Relaxed structures: C2/m SrBi2O4(100) on F-43m InAs(110)

1 cell of SrBi2O4(100) on 1 of InAs(110), with [010] along [1-10]; the film is strained by +0.9% and −0.8% in the plane and +0.2% along its normal. The learned potential PET-MAD placed the film on the substrate, for up to three pairs of terminations. DFT then relaxed up to 6 Å on each side of the interface, with the rest of the substrate held and the rest of the film rigid, and the same atoms of each slab alone.

The interface (11 As, 8 Bi, 11 In, 16 O and 4 Sr atoms), relaxed in r2SCAN+rVV10:
50
Lattice="4.3047 0 0 0 6.0877 0 0 0 53.76" pbc="T T F"
As 2.158 1.722 6.684
In 0.003 0.433 7.416
In 2.162 3.034 8.995
As 0.009 4.554 9.118
As 2.156 1.553 11.211
In 0.003 0.021 11.27
In 2.152 3.044 13.387
As 0 4.566 13.387
In 0 0 15.539
As 2.152 1.522 15.539
In 2.152 3.044 17.692
As 0 4.566 17.692
In 0 0 19.844
As 2.152 1.522 19.844
In 2.152 3.044 21.996
As 0 4.566 21.996
As 2.15 1.505 24.121
In 4.302 6.074 24.165
In 2.148 3.015 26.266
As 4.3 4.54 26.325
In 4.297 0.184 28.311
As 2.145 1.684 28.497
O 4.296 5.548 30.476
Bi 4.294 3.258 30.725
O 2.144 3.99 31.246
Bi 2.142 0.048 31.313
O 4.294 2.479 32.642
O 2.14 5.968 33.349
Sr 2.141 3.56 33.875
Sr 4.293 0.695 34.486
O 4.294 4.343 35.066
O 2.138 1.724 35.592
Bi 4.295 4.302 37.082
O 4.293 0.373 37.23
O 2.143 4.993 37.241
Bi 2.142 1.035 37.515
Bi 2.143 3.93 40.421
O 4.294 4.592 40.705
O 2.14 6.06 40.691
Bi 4.293 0.661 40.85
O 2.143 3.24 42.341
O 4.294 0.584 42.867
Sr 4.295 4.279 43.509
Sr 2.142 1.376 44.016
O 2.142 5.054 44.663
O 4.292 2.434 45.175
Bi 2.14 5.011 46.675
O 2.142 1.084 46.783
O 4.296 5.703 46.776
Bi 4.294 1.736 47.079

The strained slab of C2/m SrBi2O4(100) alone (8 Bi, 16 O and 4 Sr atoms), relaxed in r2SCAN+rVV10:
28
Lattice="4.3047 0 0 0 6.0877 0 0 0 30.24" pbc="T T F"
Bi 4.292 3.251 6.994
O 2.139 3.884 7.324
O 4.292 5.359 7.333
Bi 2.139 6.051 7.439
O 4.292 2.513 8.882
O 2.139 6.001 9.444
Sr 2.139 3.583 10.061
Sr 4.291 0.683 10.591
O 4.292 4.362 11.222
O 2.136 1.73 11.744
Bi 4.293 4.308 13.234
O 4.29 0.379 13.382
O 2.141 4.998 13.393
Bi 2.139 1.041 13.667
Bi 2.14 3.936 16.573
O 2.137 6.066 16.843
O 4.292 4.598 16.857
Bi 4.29 0.667 17.002
O 2.141 3.245 18.493
O 4.291 0.59 19.019
Sr 4.293 4.285 19.661
Sr 2.139 1.382 20.168
O 2.14 5.06 20.815
O 4.289 2.44 21.327
Bi 2.138 5.017 22.827
O 2.14 1.09 22.935
O 4.293 5.709 22.928
Bi 4.291 1.742 23.231
